Relaxed structures from a DFT study of interstitial H in amorphous Ga-Zn oxide (Ga:Zn = 2:1)

They can include metastable forms and reference structures, such as a clean host or a free molecule. Learned potentials proposed many of the starting structures, and made any amorphous part.

A periodic cell (Ga48HO96Zn24, charge +1), relaxed in r2SCAN:
169
Lattice="12.7984 0 0 0 12.7984 0 0 0 12.7984" pbc="T T T"
O 7.705 9.336 0.032
Ga 6.665 0.542 0.055
Ga 8.267 3.366 0.058
Ga 12.655 4.801 0.08
O 10.463 1.508 0.41
O 6.606 4.267 0.436
Zn 9.401 8.644 0.646
Zn 12.648 7.957 0.74
O 5.381 11.058 0.769
Ga 9.789 12.627 0.84
Ga 3.506 1.439 0.931
O 9.071 6.7 0.925
O 9.73 4.173 0.959
Ga 4.622 7.537 1.013
O 5.385 1.492 1.076
O 12.403 3.195 1.128
Zn 3.054 4.631 1.069
O 11.084 9.114 1.218
O 7.929 12.678 1.25
Zn 7.257 6.007 1.28
O 12.097 6.069 1.418
Ga 6.612 9.876 1.445
O 2.489 2.844 1.54
Ga 10.698 2.815 1.728
Ga 6.009 3.094 1.798
Zn 1.021 12.532 1.822
O 2.9 0.008 1.851
O 3.887 6.168 1.963
O 7.76 2.657 2.102
Zn 10.298 5.804 2.228
O 5.739 8.428 2.231
Zn 4.102 11.462 2.227
O 1.041 7.865 2.292
O 10.782 12.116 2.305
Ga 11.576 10.457 2.372
O 0.615 10.711 2.351
Ga 0.973 2.828 2.551
O 0.317 1.193 2.808
O 4.709 3.749 2.892
O 3.483 9.731 2.862
O 7.644 10.487 2.856
Ga 7.194 12.273 2.914
O 6.699 5.59 3.049
Ga 0.375 6.316 3.082
Ga 1.679 9.385 3.067
O 0.528 4.434 3.331
O 10.337 2.18 3.388
O 5.441 12.272 3.419
Ga 4.88 5.686 3.486
Ga 8.536 2.189 3.68
Zn 11.575 0.671 3.773
O 9.563 4.956 3.865
Ga 4.782 8.926 3.889
O 11.524 6.717 3.994
O 8.106 0.46 4.123
O 11.303 9.845 4.061
O 8.535 8.101 4.186
Ga 7.795 5.036 4.399
Ga 4.004 3.19 4.548
Zn 10.401 8.218 4.492
O 2.198 2.918 4.606
O 4.61 7.258 4.579
O 1.466 6.269 4.677
Zn 7.59 9.659 4.668
H 8.121 7.395 4.761
O 1.822 9.214 4.913
O 2.756 12.435 4.883
Ga 4.543 12.796 4.917
O 5.103 1.805 5.032
O 7.669 3.254 4.95
Ga 10.893 5.366 5.092
O 5.72 9.917 5.113
Ga 1.145 4.458 5.2
O 4.487 4.857 5.193
O 12.63 0.979 5.41
Zn 1.726 1.167 5.533
O 7.483 6.263 5.671
O 12.128 4.254 5.799
Ga 1.567 7.682 5.835
Ga 11.377 10.454 5.78
Zn 2.06 10.927 5.818
Zn 8.567 12.406 5.761
O 10.455 12.052 5.886
Ga 6.599 2.304 6.139
Ga 4.351 6.403 6.247
O 10.525 8.976 6.464
O 0.184 10.748 6.529
O 7.862 10.697 6.522
O 10.235 6.235 6.638
O 5.052 12.388 6.632
Ga 11.569 0.464 6.743
O 7.725 1.013 6.825
Ga 5.911 10.781 6.862
O 1.875 4.571 6.96
O 2.911 7.212 7.028
Ga 8.438 6.27 7.189
O 0.29 7.379 7.153
O 2.686 1.653 7.259
O 10.477 1.858 7.251
Zn 11.486 3.473 7.395
Ga 11.326 7.618 7.368
O 5.61 2.961 7.488
Zn 4.525 1.256 7.72
O 5.484 6.343 7.702
O 5.056 9.337 7.782
O 2.471 10.886 7.785
Ga 8.971 1.312 8.133
Ga 2.061 3.145 8.064
Zn 1.589 6.167 8.096
O 7.975 7.778 8.242
O 12.526 12.745 8.211
O 8.052 4.879 8.263
Ga 0.683 11.128 8.269
Zn 6.042 4.594 8.425
Ga 6.08 7.91 8.447
Ga 8.345 11.011 8.371
O 0.239 2.883 8.645
O 6.589 11.425 8.617
Ga 3.635 9.997 8.847
O 9.451 12.423 8.779
O 10.794 4.338 9.039
O 10.954 7.66 9.169
Ga 0.165 1.193 9.463
O 8.423 2.365 9.459
O 5.158 1.125 9.639
Ga 9.039 4.085 9.574
Ga 9.261 8.206 9.582
O 2.798 3.492 9.726
O 0.839 5.62 9.8
O 8.789 9.955 9.818
O 0.181 10.445 9.83
O 2.713 8.745 9.903
O 1.778 0.63 10.043
Ga 12.362 4.235 9.964
Ga 5.64 12.168 9.986
O 5.742 8.132 10.232
Zn 6.633 2.332 10.281
O 6.135 4.196 10.295
O 4.289 10.991 10.271
Zn 3.463 1.862 10.488
Zn 12.357 7.104 10.471
Zn 10.405 12.433 10.478
O 11.569 1.108 10.634
O 3.908 6.006 10.777
Ga 3.991 7.79 10.85
Ga 1.296 9.594 10.969
Ga 2.538 4.776 11.075
O 8.911 7.399 11.19
O 8.8 4.49 11.359
O 6.751 12.151 11.437
O 12.768 3.352 11.491
Zn 8.158 10.814 11.53
O 11.469 5.704 11.607
Zn 7.048 7.844 11.612
O 0.394 8.23 11.742
Ga 1.862 12.62 11.694
Ga 5.367 4.932 11.758
O 3.463 0.738 12.037
O 7.527 1.929 12.015
Ga 9.707 5.91 12.084
O 2.121 10.843 12.057
O 9.809 11.643 12.094
O 3.923 3.885 12.249
Zn 4.07 10.56 12.214
Ga 12.157 1.76 12.32
O 3.9 8.574 12.518
O 1.614 5.284 12.616
O 5.939 6.649 12.708
O 0.52 0.42 12.79

A periodic cell (Ga48HO96Zn24, charge +1), relaxed in HSE06:
169
Lattice="12.7984 0 0 0 12.7984 0 0 0 12.7984" pbc="T T T"
O 0.515 0.427 -0.001
Ga 8.26 3.383 0.036
O 7.701 9.337 0.038
Ga 6.681 0.565 0.052
Ga 12.635 4.8 0.074
O 10.462 1.497 0.4
O 6.61 4.27 0.438
Zn 9.399 8.639 0.645
Zn 12.648 7.961 0.744
O 5.361 11.03 0.775
Ga 9.79 12.618 0.836
Ga 3.507 1.434 0.934
O 9.069 6.696 0.916
O 9.715 4.162 0.954
Ga 4.621 7.528 1.013
O 5.386 1.5 1.061
O 12.388 3.198 1.133
Zn 3.045 4.633 1.077
O 11.082 9.121 1.217
O 7.929 12.679 1.248
Zn 7.255 6.006 1.286
O 12.101 6.063 1.424
Ga 6.601 9.87 1.444
O 2.504 2.84 1.556
Ga 10.68 2.806 1.709
Ga 6.009 3.095 1.792
Zn 1.022 12.531 1.832
O 2.902 12.79 1.825
O 3.895 6.164 1.968
O 7.75 2.647 2.101
Zn 10.299 5.796 2.218
O 5.728 8.425 2.229
Zn 4.107 11.459 2.241
O 1.043 7.861 2.297
O 10.792 12.116 2.289
Ga 11.576 10.458 2.37
O 0.613 10.704 2.359
Ga 0.962 2.836 2.519
O 0.343 1.2 2.825
O 4.727 3.747 2.902
O 3.479 9.733 2.887
O 7.623 10.489 2.853
Ga 7.191 12.273 2.909
O 6.705 5.589 3.056
Ga 0.373 6.315 3.085
Ga 1.677 9.38 3.072
O 0.569 4.439 3.321
O 10.325 2.176 3.368
O 5.442 12.291 3.42
Ga 4.889 5.684 3.489
Ga 8.529 2.179 3.67
Zn 11.588 0.704 3.773
O 9.573 4.959 3.866
Ga 4.782 8.921 3.891
O 11.523 6.717 3.991
O 8.109 0.451 4.115
O 11.283 9.862 4.059
O 8.541 8.105 4.198
Ga 7.808 5.033 4.397
Zn 10.409 8.223 4.495
O 2.216 2.93 4.64
Ga 4.013 3.197 4.554
O 4.615 7.256 4.578
O 1.446 6.271 4.688
Zn 7.583 9.657 4.665
H 8.131 7.397 4.763
Ga 4.55 0.008 4.921
O 7.677 3.251 4.941
O 1.806 9.212 4.915
O 2.769 12.441 4.901
O 5.106 1.813 5.05
Ga 10.898 5.374 5.091
O 5.717 9.909 5.115
Ga 1.149 4.457 5.199
O 4.486 4.866 5.192
O 12.631 0.972 5.42
Zn 1.732 1.177 5.532
O 7.51 6.257 5.668
O 12.126 4.251 5.784
Ga 1.565 7.682 5.839
Ga 11.382 10.453 5.778
Zn 2.064 10.924 5.821
Zn 8.575 12.411 5.761
O 10.455 12.039 5.912
Ga 6.616 2.309 6.137
Ga 4.353 6.408 6.242
O 10.547 8.97 6.457
O 7.854 10.706 6.531
O 0.184 10.757 6.526
O 10.245 6.239 6.639
O 5.068 12.392 6.626
Ga 11.575 0.448 6.747
O 7.749 1.028 6.818
Ga 5.913 10.783 6.862
O 1.856 4.568 6.97
O 2.911 7.205 7.019
Ga 8.449 6.279 7.188
O 0.293 7.394 7.16
O 2.692 1.661 7.281
O 10.493 1.843 7.264
Zn 11.495 3.462 7.384
Ga 11.331 7.619 7.376
O 5.638 2.963 7.489
Zn 4.538 1.266 7.709
O 5.492 6.354 7.689
O 5.066 9.348 7.792
O 2.469 10.873 7.791
Ga 8.983 1.311 8.137
Ga 2.058 3.15 8.072
Zn 1.576 6.167 8.091
O 7.975 7.782 8.241
O 12.534 12.732 8.21
O 8.065 4.903 8.274
Ga 0.683 11.113 8.265
Zn 6.058 4.606 8.422
Ga 6.082 7.913 8.444
Ga 8.332 11.022 8.374
O 6.583 11.438 8.62
O 0.241 2.869 8.651
O 9.44 12.423 8.788
Ga 3.639 10.001 8.853
O 10.803 4.329 9.032
O 10.944 7.673 9.168
O 8.423 2.379 9.442
Ga 0.167 1.179 9.457
O 5.156 1.123 9.639
Ga 9.052 4.089 9.566
Ga 9.255 8.217 9.58
O 2.774 3.483 9.744
O 0.814 5.619 9.792
O 8.775 9.961 9.812
O 0.173 10.423 9.815
O 2.72 8.754 9.909
Ga 12.371 4.222 9.951
Ga 5.639 12.171 9.994
O 1.766 0.612 10.053
O 5.734 8.121 10.226
Zn 6.632 2.344 10.264
O 6.129 4.206 10.295
O 4.299 10.989 10.273
Zn 3.443 1.828 10.458
Zn 12.35 7.099 10.476
Zn 10.423 12.398 10.473
O 11.581 1.076 10.63
O 3.901 6.007 10.775
Ga 3.987 7.786 10.847
Ga 1.286 9.592 10.965
Ga 2.557 4.763 11.092
O 8.902 7.412 11.184
O 8.803 4.503 11.347
O 12.709 3.352 11.495
Zn 8.147 10.82 11.537
O 6.739 12.16 11.45
O 11.455 5.724 11.625
Zn 7.038 7.852 11.613
O 0.389 8.233 11.742
Ga 1.855 12.621 11.711
Ga 5.371 4.942 11.757
O 3.441 0.755 12.039
O 7.529 1.944 12.004
O 2.111 10.843 12.042
Ga 9.695 5.926 12.07
O 9.803 11.636 12.094
Zn 4.058 10.543 12.211
Ga 12.143 1.746 12.308
O 3.934 3.911 12.264
O 3.899 8.555 12.517
O 1.601 5.25 12.609
O 5.939 6.646 12.709

A periodic cell (Ga48HO96Zn24, charge -1), relaxed in r2SCAN:
169
Lattice="12.7984 0 0 0 12.7984 0 0 0 12.7984" pbc="T T T"
Ga 6.575 0.456 0.022
O 0.464 0.383 0.104
Ga 8.274 3.236 0.108
Ga 12.609 4.691 0.172
O 10.378 1.483 0.457
O 6.637 4.237 0.463
Zn 9.484 8.613 0.582
O 5.378 11.078 0.744
O 9.1 6.65 0.848
Ga 9.71 12.573 0.834
Zn 12.608 7.927 0.883
Ga 3.476 1.444 0.97
O 9.741 4.089 1.037
Ga 4.633 7.504 0.99
O 5.349 1.46 1.106
O 12.413 3.106 1.245
Zn 3.041 4.615 1.163
Zn 7.265 6.001 1.224
O 7.85 12.603 1.213
Ga 6.634 9.871 1.398
O 12.094 6.016 1.524
O 2.481 2.823 1.68
O 10.993 8.922 1.734
Ga 10.702 2.726 1.816
Ga 6.028 3.054 1.818
O 2.828 12.763 1.813
O 3.917 6.15 1.988
Zn 0.941 12.527 1.961
O 7.775 2.557 2.061
Zn 10.257 5.653 2.177
O 5.685 8.472 2.193
Zn 4.106 11.478 2.22
O 1.096 7.819 2.342
O 10.713 12.112 2.284
O 0.525 10.694 2.527
Ga 11.485 10.524 2.615
Ga 0.962 2.775 2.706
O 7.617 10.475 2.836
O 3.454 9.791 2.942
Ga 7.181 12.262 2.937
O 0.265 1.141 3.039
O 4.791 3.747 2.962
O 6.719 5.789 3.026
Ga 1.673 9.362 3.124
Ga 0.397 6.279 3.175
O 0.445 4.385 3.45
O 5.407 12.306 3.445
O 10.303 2.256 3.508
Ga 4.931 5.69 3.541
Zn 10.405 8.166 3.621
Ga 8.467 2.291 3.753
O 8.559 7.971 3.899
Ga 4.796 8.933 3.882
O 9.599 5.333 3.974
O 8.12 0.483 4.079
Zn 11.529 0.853 4.127
O 11.765 6.959 4.213
Ga 7.976 6.233 4.29
O 10.972 9.893 4.275
Ga 4.019 3.207 4.609
O 4.57 7.279 4.598
Zn 7.7 9.504 4.617
O 2.198 2.932 4.665
O 1.514 6.222 4.746
O 7.678 3.325 4.978
O 1.746 9.215 4.963
O 2.734 12.46 4.977
Ga 4.548 12.784 4.989
O 5.807 9.861 5.073
O 5.041 1.806 5.203
O 4.406 4.897 5.226
Ga 1.073 4.443 5.297
Ga 10.886 5.735 5.277
Zn 1.774 1.207 5.676
O 12.671 1.392 5.727
O 10.561 12.324 5.666
Zn 8.555 12.453 5.742
Zn 1.974 10.935 5.848
O 12.028 4.489 5.945
O 7.247 6.273 5.899
Ga 1.433 7.681 5.865
Ga 11.149 10.552 5.938
Ga 6.698 2.43 6.168
Ga 4.285 6.448 6.283
O 7.967 10.669 6.294
O 0.058 10.764 6.519
O 10.126 6.706 6.715
O 5.079 12.305 6.68
Ga 6.016 10.715 6.81
Ga 11.571 0.545 6.869
O 7.659 0.974 6.851
O 1.767 4.529 7.063
O 2.78 7.195 7.053
O 0.139 7.505 7.191
Ga 8.32 6.626 7.293
O 10.363 9.595 7.327
O 2.738 1.662 7.389
O 10.415 1.84 7.428
Zn 11.43 3.45 7.395
O 5.7 3.028 7.553
Ga 11.22 7.941 7.63
Zn 4.637 1.315 7.653
O 4.888 9.378 7.675
O 5.308 6.419 7.82
O 2.32 10.859 7.815
O 7.771 8.284 7.995
Zn 1.444 6.182 8.108
Ga 8.891 1.136 8.197
Ga 2.013 3.12 8.176
Ga 8.619 10.383 8.166
Ga 0.541 11.015 8.296
O 12.462 12.666 8.297
Zn 6.07 4.716 8.438
O 8.031 5.228 8.449
Ga 5.989 8.048 8.393
O 6.814 11.085 8.552
O 9.436 12.207 8.647
O 0.189 2.813 8.735
Ga 3.558 10.008 8.817
O 10.757 4.346 9.05
O 8.334 2.398 9.354
O 11.197 7.685 9.444
Ga 0.114 1.123 9.544
Ga 8.975 4.117 9.538
O 5.229 0.985 9.565
O 2.787 3.363 9.837
O 0.842 5.507 9.845
Ga 5.807 12.005 9.787
O 2.664 8.748 9.927
O 0.085 10.339 9.886
Ga 12.283 4.18 10.025
O 8.988 9.912 9.965
O 1.716 0.533 10.123
O 5.664 8.174 10.206
O 4.329 10.992 10.187
Zn 6.592 2.316 10.252
O 6.096 4.181 10.309
Zn 10.362 12.207 10.347
Zn 3.474 1.621 10.352
Ga 9.94 8.469 10.493
O 11.506 0.924 10.685
Zn 12.583 6.981 10.659
O 3.852 5.972 10.845
Ga 3.956 7.76 10.84
O 8.786 7.086 10.955
Ga 1.28 9.58 11.024
Ga 2.567 4.663 11.161
O 8.877 4.282 11.395
O 6.725 12.08 11.377
Zn 7.061 7.78 11.461
Zn 8.139 10.794 11.51
O 12.613 3.256 11.558
O 11.478 5.646 11.692
Ga 5.377 4.904 11.798
Ga 1.833 12.613 11.82
O 0.455 8.227 11.922
O 7.44 1.865 12.007
Ga 9.662 5.809 12.02
H 10.56 8.817 11.96
O 3.428 0.757 12.07
Zn 4.125 10.551 12.129
O 2.149 10.83 12.066
O 9.801 11.611 12.091
Ga 12.043 1.64 12.339
O 3.945 3.883 12.372
O 3.899 8.563 12.51
O 1.567 5.155 12.667
O 5.942 6.631 12.663
O 7.719 9.264 12.795

A periodic cell (Ga48HO96Zn24, charge -1), relaxed in HSE06:
169
Lattice="12.7984 0 0 0 12.7984 0 0 0 12.7984" pbc="T T T"
Ga 6.59 0.476 0.016
O 7.71 9.264 0
O 0.464 0.391 0.107
Ga 8.269 3.248 0.099
Ga 12.601 4.691 0.169
O 10.384 1.467 0.446
O 6.639 4.237 0.465
Zn 9.48 8.6 0.572
O 9.097 6.639 0.846
O 5.356 11.048 0.751
Ga 9.704 12.56 0.81
Zn 12.612 7.924 0.887
Ga 3.475 1.432 0.977
O 9.735 4.071 1.035
Ga 4.63 7.494 0.992
O 5.348 1.463 1.092
O 12.404 3.108 1.248
Zn 3.041 4.612 1.165
Zn 7.261 5.997 1.229
O 7.846 12.598 1.204
Ga 6.619 9.861 1.396
O 12.101 6.007 1.528
O 2.496 2.817 1.692
O 10.987 8.912 1.732
Ga 10.694 2.706 1.797
Ga 6.027 3.05 1.811
O 2.822 12.751 1.804
O 3.921 6.145 1.994
Zn 0.932 12.528 1.969
O 7.769 2.547 2.05
Zn 10.261 5.637 2.166
O 5.67 8.468 2.193
Zn 4.102 11.472 2.231
O 10.712 12.078 2.23
O 1.098 7.816 2.349
O 0.524 10.685 2.518
Ga 11.488 10.515 2.599
Ga 0.958 2.784 2.678
O 7.593 10.471 2.831
Ga 7.173 12.256 2.925
O 4.81 3.747 2.968
O 6.721 5.809 3.033
O 3.448 9.79 2.968
O 0.283 1.156 3.055
Ga 1.669 9.36 3.129
Ga 0.393 6.282 3.179
O 0.485 4.39 3.441
O 5.406 12.318 3.442
O 10.297 2.252 3.491
Ga 4.938 5.694 3.543
Zn 10.409 8.183 3.636
Ga 8.463 2.27 3.735
O 8.566 7.975 3.931
Ga 4.795 8.93 3.887
O 9.604 5.345 3.97
O 8.121 0.467 4.063
Zn 11.571 0.95 4.184
O 11.758 6.952 4.207
Ga 7.984 6.238 4.292
O 10.99 9.908 4.271
Ga 4.027 3.215 4.609
O 4.574 7.28 4.601
Zn 7.689 9.509 4.62
O 2.214 2.944 4.691
O 1.497 6.226 4.755
O 7.687 3.304 4.959
O 1.723 9.218 4.965
O 2.746 12.467 4.999
Ga 4.555 12.792 4.989
O 5.8 9.858 5.08
O 5.042 1.812 5.206
O 4.4 4.905 5.219
Ga 1.08 4.446 5.296
Ga 10.887 5.734 5.274
Zn 1.798 1.224 5.694
O 10.571 12.326 5.684
Zn 8.567 12.457 5.734
O 12.687 1.394 5.777
O 12.025 4.478 5.925
O 7.268 6.236 5.902
Ga 1.427 7.685 5.867
Ga 11.162 10.557 5.934
Zn 1.979 10.933 5.856
Ga 6.709 2.43 6.157
Ga 4.277 6.449 6.28
O 7.961 10.678 6.302
O 0.06 10.783 6.528
O 10.13 6.699 6.715
O 5.096 12.313 6.671
O 7.681 0.987 6.837
Ga 6.017 10.72 6.815
Ga 11.575 0.527 6.892
O 2.774 7.193 7.045
O 1.75 4.529 7.072
O 0.131 7.516 7.187
Ga 8.325 6.618 7.294
O 10.365 9.597 7.311
O 2.749 1.677 7.417
O 10.429 1.833 7.434
Zn 11.442 3.445 7.392
O 5.725 3.027 7.545
Zn 4.652 1.324 7.649
Ga 11.211 7.945 7.625
O 4.898 9.387 7.688
O 5.307 6.421 7.806
O 2.324 10.85 7.824
O 7.763 8.268 7.987
Zn 1.423 6.185 8.099
Ga 8.897 1.145 8.188
Ga 2.014 3.132 8.187
Ga 8.617 10.412 8.162
Ga 0.55 11.011 8.301
O 12.464 12.655 8.316
Zn 6.085 4.721 8.431
Ga 5.988 8.042 8.388
O 8.045 5.23 8.461
O 6.811 11.105 8.553
O 9.434 12.216 8.643
O 0.197 2.807 8.745
Ga 3.563 10.006 8.825
O 10.766 4.332 9.052
O 8.344 2.399 9.351
O 11.179 7.697 9.437
Ga 0.123 1.12 9.546
Ga 8.988 4.113 9.537
O 5.225 0.987 9.568
O 0.817 5.514 9.837
Ga 5.801 12.011 9.794
O 2.771 3.362 9.854
O 2.672 8.752 9.935
O 8.966 9.912 9.949
O 0.094 10.321 9.878
Ga 12.292 4.173 10.022
O 1.712 0.52 10.133
Zn 6.597 2.327 10.239
O 5.657 8.159 10.199
O 4.335 10.988 10.189
Zn 3.46 1.605 10.344
O 6.09 4.186 10.308
Zn 10.371 12.213 10.338
Ga 9.921 8.477 10.478
O 11.519 0.92 10.683
Zn 12.557 6.981 10.658
O 3.848 5.969 10.845
Ga 3.955 7.752 10.838
O 8.782 7.1 10.967
Ga 1.277 9.573 11.026
Ga 2.583 4.655 11.176
O 8.877 4.293 11.39
O 6.709 12.087 11.386
Zn 7.049 7.784 11.465
Zn 8.123 10.792 11.506
O 12.584 3.259 11.564
O 11.467 5.654 11.707
Ga 5.38 4.909 11.795
Ga 1.829 12.612 11.832
O 0.446 8.226 11.919
H 10.559 8.837 11.944
O 7.444 1.878 12
Ga 9.656 5.817 12.014
O 3.406 0.772 12.075
Zn 4.113 10.534 12.128
O 2.141 10.829 12.058
O 9.783 11.613 12.065
Ga 12.041 1.634 12.331
O 3.956 3.898 12.379
O 3.897 8.543 12.509
O 1.563 5.129 12.664
O 5.938 6.624 12.665

A periodic cell (Ga48HO96Zn24, charge -1), relaxed in r2SCAN:
169
Lattice="12.7984 0 0 0 12.7984 0 0 0 12.7984" pbc="T T T"
Ga 6.598 0.419 0.037
O 7.747 9.264 0.018
O 0.516 0.44 0.109
Ga 8.312 3.214 0.12
Ga 12.634 4.763 0.15
O 6.66 4.213 0.438
Zn 9.61 8.58 0.393
O 10.413 1.489 0.462
O 9.083 6.636 0.804
O 5.41 11.073 0.757
Ga 9.742 12.577 0.817
Zn 12.648 7.98 0.905
Ga 3.507 1.428 0.981
O 9.77 4.079 1.04
O 5.381 1.433 1.128
Zn 3.056 4.603 1.123
Ga 4.592 7.508 1.052
O 12.441 3.127 1.228
Zn 7.267 5.966 1.203
O 7.887 12.586 1.219
Ga 6.673 9.868 1.425
O 12.105 6.048 1.49
O 2.522 2.809 1.689
O 11.01 8.932 1.716
Ga 10.737 2.728 1.826
Ga 6.049 3.045 1.804
O 2.852 12.751 1.828
O 3.874 6.146 2.03
Zn 0.959 12.547 1.965
O 7.799 2.566 2.07
Zn 10.268 5.673 2.122
O 5.689 8.484 2.217
Zn 4.128 11.463 2.229
O 1.136 7.835 2.349
O 10.738 12.109 2.262
O 0.556 10.703 2.511
Ga 11.513 10.528 2.587
Ga 0.995 2.79 2.693
O 7.642 10.481 2.866
Ga 7.205 12.271 2.936
O 0.272 1.167 3.033
O 4.825 3.748 2.953
O 6.712 5.805 3.003
O 3.475 9.798 2.998
Ga 0.437 6.292 3.159
Ga 1.688 9.38 3.152
O 0.497 4.412 3.423
O 10.332 2.276 3.524
Ga 4.933 5.685 3.544
O 5.436 12.271 3.458
Zn 10.437 8.175 3.575
Ga 8.495 2.322 3.759
O 9.59 5.308 3.91
O 8.598 7.98 3.903
Ga 4.825 8.931 3.917
O 8.135 0.508 4.07
Zn 11.574 0.911 4.177
Ga 7.992 6.251 4.232
O 11.771 6.93 4.167
O 11.037 9.889 4.257
O 2.212 2.931 4.65
Ga 4.033 3.192 4.581
O 4.578 7.275 4.618
Zn 7.733 9.501 4.624
O 1.532 6.245 4.752
O 7.713 3.328 5.012
O 1.718 9.227 4.99
O 2.752 12.465 4.966
Ga 4.563 12.783 4.981
O 5.855 9.843 5.112
O 5.075 1.796 5.15
O 4.402 4.881 5.218
Ga 10.913 5.659 5.188
Ga 1.114 4.459 5.293
Zn 1.81 1.216 5.686
O 10.584 12.33 5.694
Zn 8.601 12.464 5.699
O 12.71 1.365 5.758
O 7.208 6.294 5.827
O 12.061 4.447 5.898
Ga 1.441 7.683 5.889
Ga 11.206 10.559 5.912
Zn 2.006 10.95 5.855
Ga 6.697 2.397 6.148
Ga 4.261 6.415 6.283
O 8.004 10.682 6.34
O 0.093 10.87 6.519
O 10.12 6.625 6.605
O 5.073 12.298 6.679
O 7.7 0.961 6.836
Ga 6.042 10.73 6.828
Ga 11.622 0.52 6.912
O 1.808 4.57 7.051
O 2.799 7.224 7.076
Ga 8.351 6.328 7.183
O 0.14 7.508 7.211
O 10.389 9.594 7.263
O 2.753 1.685 7.377
O 10.473 1.861 7.41
Zn 11.541 3.457 7.427
O 5.695 2.964 7.538
Ga 11.193 7.912 7.51
Zn 4.621 1.285 7.698
O 5.015 9.336 7.729
O 5.308 6.327 7.813
O 2.371 10.823 7.822
Ga 8.936 1.196 8.153
Ga 2.042 3.158 8.177
Zn 1.484 6.215 8.178
O 7.856 7.869 8.197
Ga 8.676 10.706 8.182
O 8.059 4.957 8.328
Ga 0.584 11.021 8.306
Ga 5.986 7.909 8.447
O 12.483 12.669 8.379
Zn 6.046 4.619 8.457
O 6.839 11.226 8.529
O 0.232 2.862 8.729
O 9.542 12.298 8.688
Ga 3.623 9.98 8.822
O 10.79 4.371 9.037
O 10.79 7.565 9.266
O 8.39 2.31 9.435
Ga 9.041 4.022 9.549
O 5.245 1.004 9.606
Ga 0.165 1.205 9.553
Ga 9.072 8.077 9.638
O 2.875 3.39 9.806
O 0.109 10.204 9.823
Ga 5.821 12.037 9.826
O 1 5.467 9.874
O 2.719 8.736 9.927
O 8.852 9.866 9.852
O 1.756 0.584 10.138
Ga 12.275 4.421 10.089
O 5.672 8.154 10.24
O 4.375 10.974 10.193
Zn 6.627 2.297 10.302
O 6.139 4.165 10.327
Zn 3.516 1.703 10.433
Zn 10.442 12.326 10.413
O 11.573 1.017 10.719
O 3.879 5.962 10.845
O 8.524 6.954 10.949
Zn 11.797 7.649 10.905
Ga 3.961 7.746 10.884
Ga 1.333 9.556 11.002
Ga 2.483 4.738 11.073
O 8.941 4.227 11.391
O 6.774 12.051 11.391
Zn 8.196 10.74 11.487
O 12.596 3.368 11.558
O 11.452 5.743 11.6
Zn 6.943 7.823 11.653
Ga 5.342 4.875 11.788
H 10.512 8.514 11.816
Ga 1.861 12.632 11.816
O 0.457 8.262 11.93
O 7.469 1.835 12.039
Ga 9.625 5.816 11.976
O 2.169 10.842 12.029
O 3.486 0.722 12.084
Zn 4.144 10.565 12.14
O 9.828 11.608 12.066
O 3.928 3.843 12.342
Ga 12.106 1.735 12.374
O 3.903 8.573 12.542
O 1.6 5.183 12.683
O 5.865 6.597 12.733
